Relaxed structures: Hf3TaAl2C2

The Hf and Ta atoms of Hf3TaAl2C2 were arranged in different patterns on the sites that they share. All patterns used one cell of 16 atoms with 8 of these sites, and the atoms and the lattice relaxed.

Hf3TaAl2C2 (P3m1), relaxed in PBEsol (GPAW):
{"group": "P3m1", "cell": {"a": 3.192, "c": 14.241}, "sites": [["Al", "1a", 0, 0, 0.328], ["Al", "1b", "1/3", "2/3", 0.8343], ["C", "1c", "2/3", "1/3", 0.0896], ["C", "1c", "2/3", "1/3", 0.581], ["Hf", "1a", 0, 0, 0.6695], ["Hf", "1a", 0, 0, 0.999], ["Hf", "1b", "1/3", "2/3", 0.4915], ["Ta", "1b", "1/3", "2/3", 0.1733]]}

Hf3TaAl2C2 (P-6m2), relaxed in PBEsol (GPAW):
{"group": "P-6m2", "cell": {"a": 3.196, "c": 28.419}, "sites": [["Al", "1a", 0, 0, 0], ["Al", "1b", 0, 0, 0.5], ["Al", "2i", "2/3", "1/3", 0.2534], ["C", "2h", "1/3", "2/3", 0.1269], ["C", "2h", "1/3", "2/3", 0.3727], ["Hf", "2g", 0, 0, 0.1717], ["Hf", "2i", "2/3", "1/3", 0.0828], ["Hf", "2i", "2/3", "1/3", 0.4181], ["Ta", "2g", 0, 0, 0.331]]}

Hf3TaAl2C2 (P-3m1), P-3m1 order with 17% unlike pairs, relaxed in PBEsol (GPAW):
{"group": "P-3m1", "cell": {"a": 3.192, "c": 28.478}, "sites": [["Al", "2d", "1/3", "2/3", 0.3734], ["Al", "2d", "1/3", "2/3", 0.8735], ["C", "1a", 0, 0, 0], ["C", "1b", 0, 0, 0.5], ["C", "2c", 0, 0, 0.2457], ["Hf", "2d", "1/3", "2/3", 0.0445], ["Hf", "2d", "1/3", "2/3", 0.5445], ["Hf", "2d", "1/3", "2/3", 0.709], ["Ta", "2d", "1/3", "2/3", 0.2038]]}

Hf3TaAl2C2 (P-3m1), P-3m1 order with 0% unlike pairs, relaxed in r2SCAN (VASP):
{"group": "P-3m1", "cell": {"a": 3.214, "c": 28.413}, "sites": [["Al", "2d", "1/3", "2/3", 0.127], ["Al", "2d", "1/3", "2/3", 0.6194], ["C", "1a", 0, 0, 0], ["C", "1b", 0, 0, 0.5], ["C", "2c", 0, 0, 0.2539], ["Hf", "2d", "1/3", "2/3", 0.2988], ["Hf", "2d", "1/3", "2/3", 0.79], ["Hf", "2d", "1/3", "2/3", 0.9558], ["Ta", "2d", "1/3", "2/3", 0.4576]]}

Hf3TaAl2C2 (P-3m1), P-3m1 order with 0% unlike pairs, relaxed in PBEsol (GPAW):
{"group": "P-3m1", "cell": {"a": 3.206, "c": 28.327}, "sites": [["Al", "2d", "1/3", "2/3", 0.1271], ["Al", "2d", "1/3", "2/3", 0.6191], ["C", "1a", 0, 0, 0], ["C", "1b", 0, 0, 0.5], ["C", "2c", 0, 0, 0.2542], ["Hf", "2d", "1/3", "2/3", 0.2991], ["Hf", "2d", "1/3", "2/3", 0.7899], ["Hf", "2d", "1/3", "2/3", 0.9556], ["Ta", "2d", "1/3", "2/3", 0.4581]]}
